Relaxed point defects in AlGa2P3 (Cc)

Each is one defect in a periodic cell, named by the atoms that it adds and removes. Nearby atoms may have rearranged, and its site needn't be the most stable one. Unless it was free, the lattice is the bulk crystal's, which may come from another functional.

One interstitial H atom (Al6Ga12HP18, net moment 1 μB), relaxed in r2SCAN with the lattice free:
37
Lattice="1.1193 5.7955 6.4032 1.1203 -5.7877 6.3959 6.6739 -0.0125 -19.1911" pbc="T T T"
P 6.65 0.929 -16.82
P 5.517 -0.967 -13.545
Al 7.764 -4.86 -12.806
Ga 7.763 -0.979 -12.807
H 7.769 2.856 -11.47
P 7.773 -0.976 -10.425
P 4.431 0.958 -10.398
P 7.778 2.873 -9.909
Ga 6.628 -2.914 -9.67
Ga 6.624 0.881 -9.511
Al 6.622 4.863 -9.499
P 6.605 -2.914 -7.303
P 3.316 -0.99 -7.217
P 6.638 0.918 -7.156
Al 5.538 -4.826 -6.381
Ga 5.536 -1.002 -6.381
Ga 5.525 2.87 -6.402
P 5.549 -0.997 -4.003
P 2.206 0.966 -4.05
P 5.52 2.874 -4.037
Ga 4.434 -2.913 -3.195
Ga 4.428 0.94 -3.211
Al 4.43 4.81 -3.206
P 1.114 -0.939 -0.9
P 4.435 -2.913 -0.835
P 4.434 0.947 -0.819
Al 3.322 -4.833 -0.035
Ga 3.323 -0.996 -0.034
Ga 3.343 2.876 0.022
P 3.329 -1.004 2.344
P 3.338 2.876 2.388
Ga 2.222 0.921 3.132
Al 2.223 4.83 3.147
Ga 2.284 -2.912 3.281
P 2.234 0.909 5.49
P 2.242 -2.907 5.642
Ga 1.089 2.877 5.987
